Relaxed structures: Pnnm Pd2B(101) on Cm ScAl3N4(010) [wurtzite (11-20)]

2 cells of Pd2B(101) on 1 of ScAl3N4(010), with [10-1] along [001]; the film is strained by −1.1% and −1.5% in the plane and +1.7% along its normal. The learned potential PET-MAD placed the film on the substrate, for up to three pairs of terminations. DFT then relaxed up to 6 Å on each side of the interface, with the rest of the substrate held and the rest of the film rigid, and the same atoms of each slab alone.

The interface (36 Al, 20 B, 48 N, 40 Pd and 12 Sc atoms), relaxed in r2SCAN+rVV10:
156
Lattice="5.592 0 0 0.0003 10.1111 0 0 0 44.8" pbc="T T F"
Sc 2.716 4.989 6.787
N 4.553 9.406 6.868
N 4.642 4.471 7.071
N 2.779 6.927 7.148
Al 3.014 0.13 7.237
N 2.858 1.934 7.153
Al 4.407 7.66 7.272
Al 4.484 2.709 7.365
N 1.727 4.414 8.482
Sc 0.026 10.06 8.463
Al 1.829 2.548 8.608
Al 5.574 5.096 8.56
N 0.002 7.06 8.616
Al 1.869 7.601 8.604
N 2.005 9.515 8.601
N 0.006 2.033 8.659
Sc 2.772 5.04 10.139
N 4.581 9.48 10.14
Al 2.841 0.035 10.208
N 2.82 2.008 10.212
Al 4.686 2.615 10.249
N 4.776 4.523 10.205
N 2.784 7.117 10.227
Al 4.636 7.603 10.233
N 0.002 2.079 11.793
Al 1.863 2.544 11.793
N 1.758 4.414 11.793
Al 0.037 5.108 11.793
N 0.039 7.068 11.793
Al 1.907 7.681 11.793
N 1.998 9.583 11.793
Sc 0.002 10.11 11.793
Al 2.833 0.052 13.394
N 2.835 2.012 13.394
Al 4.702 2.625 13.394
N 4.794 4.527 13.394
Sc 2.797 5.054 13.394
N 2.798 7.134 13.394
Al 4.659 7.6 13.394
N 4.554 9.47 13.394
N 0.002 2.079 14.995
Al 1.863 2.544 14.995
N 1.758 4.414 14.995
Al 0.037 5.108 14.995
N 0.039 7.068 14.995
Al 1.907 7.681 14.995
N 1.998 9.583 14.995
Sc 0.002 10.11 14.995
Al 2.833 0.052 16.596
N 2.835 2.012 16.596
Al 4.702 2.625 16.596
N 4.794 4.527 16.596
Sc 2.797 5.054 16.596
N 2.798 7.134 16.596
Al 4.659 7.6 16.596
N 4.554 9.47 16.596
N 0.002 2.079 18.197
Al 1.863 2.544 18.197
N 1.758 4.414 18.197
Al 0.037 5.108 18.197
N 0.039 7.068 18.197
Al 1.907 7.681 18.197
N 1.998 9.583 18.197
Sc 0.002 10.11 18.197
Al 2.835 0.051 19.796
N 2.824 2.021 19.801
Al 4.694 2.617 19.783
N 4.786 4.519 19.797
Sc 2.789 5.035 19.829
N 2.807 7.113 19.774
Al 4.657 7.605 19.769
N 4.569 9.483 19.819
N 0.044 7.041 21.332
Sc 0.005 0 21.45
N 5.58 2.072 21.366
Al 1.839 2.551 21.392
Al 0.032 5.084 21.393
Al 1.904 7.653 21.357
N 1.991 9.559 21.377
N 1.773 4.427 21.483
N 2.84 7.067 22.926
Al 4.649 7.588 22.878
Al 2.81 0.048 22.983
N 2.805 2.002 22.987
Al 4.663 2.55 22.977
N 4.771 4.458 23.009
N 4.52 9.434 23.025
Sc 2.789 4.998 23.152
N 0.176 7.033 24.286
N 0.019 1.78 24.37
Al 1.733 2.453 24.523
Al 0.092 5.163 24.453
Al 1.935 7.673 24.457
N 1.927 9.527 24.501
Sc 5.5 9.829 24.75
N 1.689 4.307 24.756
Pd 2.365 0.669 26.33
Pd 2.342 5.784 26.322
Pd 5.082 6.825 26.36
Pd 5.137 1.82 26.485
B 3.275 2.472 26.92
B 3.245 7.601 26.865
B 0.477 5.12 27.003
B 0.548 0.106 27.173
Pd 1.518 3.348 27.644
Pd 4.283 4.251 27.632
Pd 1.474 8.37 27.654
Pd 4.329 9.264 27.669
Pd 3.401 1.758 28.921
Pd 0.607 5.869 28.948
Pd 3.414 6.821 28.886
Pd 0.594 0.853 29.051
B 4.363 0.008 29.642
B 1.609 2.614 29.635
B 4.378 5.088 29.616
B 1.609 7.604 29.634
Pd 5.351 3.346 30.312
Pd 2.553 4.349 30.289
Pd 5.359 8.369 30.313
Pd 2.556 9.356 30.302
Pd 4.52 0.793 31.596
Pd 1.739 1.787 31.593
Pd 4.52 5.849 31.596
Pd 1.739 6.842 31.593
B 2.697 0.021 32.278
B 5.492 2.552 32.277
B 2.697 5.077 32.278
B 5.492 7.608 32.277
Pd 3.656 3.315 32.962
Pd 0.874 4.309 32.958
Pd 3.657 8.371 32.962
Pd 0.874 9.365 32.958
Pd 2.811 0.795 34.24
Pd 0.014 1.775 34.237
Pd 2.811 5.85 34.24
Pd 0.014 6.831 34.237
B 1.002 0.01 34.931
B 3.795 2.558 34.932
B 1.002 5.066 34.931
B 3.795 7.614 34.932
Pd 1.952 3.289 35.573
Pd 4.75 4.333 35.568
Pd 1.952 8.345 35.573
Pd 4.75 9.389 35.568
Pd 1.091 0.827 36.9
Pd 3.888 1.741 36.901
Pd 1.091 5.882 36.9
Pd 3.888 6.796 36.901
B 4.926 0.021 37.624
B 2.133 2.541 37.629
B 4.926 5.077 37.624
B 2.133 7.597 37.629
Pd 0.254 3.273 38.018
Pd 3.048 4.349 38.02
Pd 0.255 8.328 38.018
Pd 3.049 9.404 38.02

The strained slab of Pnnm Pd2B(101) alone (20 B and 40 Pd atoms), relaxed in r2SCAN+rVV10:
60
Lattice="5.592 0 0 0.0003 10.1111 0 0 0 25.6" pbc="T T F"
Pd 2.309 0.761 7.039
Pd 5.104 1.82 7.037
Pd 2.308 5.816 7.04
Pd 5.105 6.874 7.039
B 0.424 0.029 7.443
B 3.22 2.553 7.442
B 0.424 5.083 7.442
B 3.22 7.608 7.441
Pd 1.454 3.36 8.168
Pd 4.25 4.275 8.169
Pd 1.454 8.416 8.167
Pd 4.25 9.331 8.168
Pd 0.599 0.771 9.488
Pd 3.397 1.81 9.487
Pd 0.6 5.826 9.488
Pd 3.397 6.866 9.487
B 4.352 0.028 10.147
B 1.557 2.554 10.146
B 4.353 5.084 10.147
B 1.557 7.609 10.145
Pd 5.348 3.336 10.84
Pd 2.551 4.302 10.837
Pd 5.348 8.391 10.84
Pd 2.551 9.357 10.837
Pd 4.493 0.797 12.119
Pd 1.712 1.79 12.116
Pd 4.493 5.853 12.119
Pd 1.712 6.846 12.116
B 2.67 0.025 12.801
B 5.465 2.556 12.8
B 2.67 5.08 12.801
B 5.465 7.611 12.8
Pd 3.629 3.319 13.486
Pd 0.847 4.313 13.481
Pd 3.629 8.374 13.486
Pd 0.847 9.369 13.481
Pd 2.784 0.798 14.763
Pd 5.579 1.779 14.76
Pd 2.784 5.854 14.763
Pd 5.579 6.834 14.76
B 0.975 0.014 15.454
B 3.768 2.562 15.455
B 0.975 5.07 15.454
B 3.768 7.617 15.455
Pd 1.924 3.293 16.096
Pd 4.723 4.337 16.091
Pd 1.925 8.348 16.096
Pd 4.723 9.392 16.091
Pd 1.064 0.83 17.423
Pd 3.86 1.744 17.424
Pd 1.064 5.886 17.423
Pd 3.861 6.8 17.424
B 4.899 0.025 18.147
B 4.899 5.08 18.147
B 2.105 2.545 18.152
B 2.106 7.6 18.152
Pd 0.227 3.276 18.541
Pd 3.021 4.352 18.543
Pd 0.227 8.332 18.541
Pd 3.021 9.408 18.543
